Relaxed structures: Fm-3m Pt(100) on Pm-3m KNiF3(100)

4 cells of Pt(100) on 1 of KNiF3(100), with [01-1] along [011]; the film is strained by +1.0% and +1.0% in the plane and −1.6% along its normal. The learned potential PET-MAD placed the film on the substrate, for up to three pairs of terminations. DFT then relaxed up to 6 Å on each side of the interface, with the rest of the substrate held and the rest of the film rigid, and the same atoms of each slab alone.

The interface (F30K10Ni10Pt24), relaxed in r2SCAN+rVV10:
74
Lattice="5.62 0 0 0 5.62 0 0 0 43.2" pbc="T T F"
F 5.616 0.002 6.611
F 2.809 2.811 6.612
K 2.814 0.005 6.696
K 0 2.812 6.698
Ni 5.619 0.001 8.583
F 1.404 1.406 8.602
F 4.213 1.405 8.602
Ni 2.81 2.811 8.584
F 1.404 4.216 8.601
F 4.215 4.215 8.603
F 0 0.001 10.57
K 2.808 0.002 10.584
F 2.808 2.811 10.571
K 5.618 2.811 10.586
Ni 0 0 12.549
F 1.405 1.405 12.549
F 4.215 1.405 12.549
Ni 2.81 2.81 12.549
F 1.405 4.215 12.549
F 4.215 4.215 12.549
F 0 0 14.536
K 2.81 0 14.536
K 0 2.81 14.536
F 2.81 2.81 14.536
Ni 0 0 16.523
F 1.405 1.405 16.523
F 4.215 1.405 16.523
Ni 2.81 2.81 16.523
F 1.405 4.215 16.523
F 4.215 4.215 16.523
F 0 0 18.51
K 2.81 0 18.51
K 0 2.81 18.51
F 2.81 2.81 18.51
F 1.408 1.403 20.503
F 4.219 1.398 20.504
Ni 2.815 2.805 20.512
F 1.412 4.211 20.503
F 4.221 4.21 20.504
Ni 0.006 5.615 20.512
K 0.013 2.798 22.497
F 2.821 2.799 22.514
F 0.014 5.608 22.514
K 2.823 5.607 22.497
F 1.425 1.389 24.405
F 4.247 1.374 24.406
F 1.436 4.183 24.409
F 4.235 4.199 24.402
Ni 2.844 2.78 24.524
Ni 0.034 5.59 24.524
Pt 1.143 1.609 26.958
Pt 3.938 1.627 26.951
Pt 1.128 4.437 26.951
Pt 3.953 4.418 26.958
Pt 2.587 0.173 28.887
Pt 5.397 0.173 28.881
Pt 2.587 2.984 28.881
Pt 5.397 2.983 28.887
Pt 1.205 1.559 30.799
Pt 4.017 1.556 30.802
Pt 1.207 4.366 30.802
Pt 4.015 4.369 30.799
Pt 2.617 0.148 32.723
Pt 5.427 0.148 32.723
Pt 2.617 2.958 32.723
Pt 5.427 2.958 32.723
Pt 1.213 1.553 34.652
Pt 4.023 1.553 34.652
Pt 1.213 4.363 34.652
Pt 4.023 4.363 34.652
Pt 2.619 0.15 36.534
Pt 5.429 0.15 36.534
Pt 2.619 2.96 36.534
Pt 5.429 2.96 36.534

The strained slab of Fm-3m Pt(100) alone (Pt24), relaxed in r2SCAN+rVV10:
24
Lattice="5.62 0 0 0 5.62 0 0 0 23.04" pbc="T T F"
Pt 1.225 1.543 6.748
Pt 4.035 1.543 6.748
Pt 1.225 4.354 6.748
Pt 4.035 4.354 6.748
Pt 2.63 0.138 8.636
Pt 5.44 0.138 8.636
Pt 2.63 2.948 8.636
Pt 5.44 2.948 8.636
Pt 1.224 1.542 10.555
Pt 4.034 1.542 10.555
Pt 1.224 4.351 10.555
Pt 4.034 4.351 10.555
Pt 2.63 0.135 12.483
Pt 5.44 0.135 12.483
Pt 2.63 2.945 12.483
Pt 5.44 2.945 12.483
Pt 1.226 1.54 14.413
Pt 4.036 1.54 14.413
Pt 1.226 4.35 14.413
Pt 4.036 4.35 14.413
Pt 2.632 0.137 16.295
Pt 5.442 0.137 16.295
Pt 2.632 2.947 16.295
Pt 5.442 2.947 16.295

The interface (F30K10Ni10Pt24), relaxed in r2SCAN+rVV10:
74
Lattice="5.62 0 0 0 5.62 0 0 0 44.8" pbc="T T F"
F 1.404 1.408 7.204
F 4.214 1.406 7.202
F 1.404 4.216 7.202
F 4.214 4.218 7.205
Ni 0 0.002 7.315
Ni 2.811 2.812 7.314
F 0 0.001 9.248
K 2.813 0.002 9.191
K 0 2.815 9.193
F 2.808 2.811 9.249
Ni 0 0 11.224
F 1.404 1.407 11.215
F 4.213 1.404 11.215
Ni 2.811 2.81 11.225
F 1.406 4.214 11.214
F 4.215 4.213 11.215
F 0 0 13.196
K 2.81 0 13.196
K 0 2.81 13.196
F 2.81 2.81 13.196
Ni 0 0 15.183
F 1.405 1.405 15.183
F 4.215 1.405 15.183
Ni 2.81 2.81 15.183
F 1.405 4.215 15.183
F 4.215 4.215 15.183
F 0 0 17.17
K 2.81 0 17.17
K 0 2.81 17.17
F 2.81 2.81 17.17
Ni 0 0 19.157
F 1.405 1.405 19.157
F 4.215 1.405 19.157
Ni 2.81 2.81 19.157
F 1.405 4.215 19.157
F 4.215 4.215 19.157
F 0.003 0 21.148
K 2.811 0 21.133
K 0.002 2.81 21.133
F 2.812 2.81 21.148
Ni 0.003 0 23.147
F 1.409 1.403 23.105
F 4.22 1.407 23.104
Ni 2.813 2.81 23.147
F 1.409 4.216 23.105
F 4.218 4.214 23.104
K 2.827 0.004 24.997
K 0.015 2.815 24.998
F 2.81 2.808 25.105
F 5.618 5.617 25.105
Pt 1.691 1.506 28.043
Pt 4.501 1.506 28.047
Pt 1.691 4.316 28.047
Pt 4.501 4.316 28.043
Pt 0.29 0.102 29.937
Pt 3.097 0.101 29.94
Pt 0.287 2.911 29.94
Pt 3.099 2.912 29.937
Pt 1.695 1.508 31.855
Pt 4.504 1.506 31.854
Pt 1.694 4.316 31.854
Pt 4.505 4.318 31.855
Pt 0.29 0.102 33.781
Pt 3.1 0.102 33.781
Pt 0.29 2.912 33.781
Pt 3.1 2.912 33.781
Pt 1.696 1.507 35.711
Pt 4.506 1.507 35.711
Pt 1.696 4.317 35.711
Pt 4.506 4.317 35.711
Pt 0.292 0.104 37.593
Pt 3.103 0.104 37.593
Pt 0.292 2.914 37.593
Pt 3.103 2.914 37.593
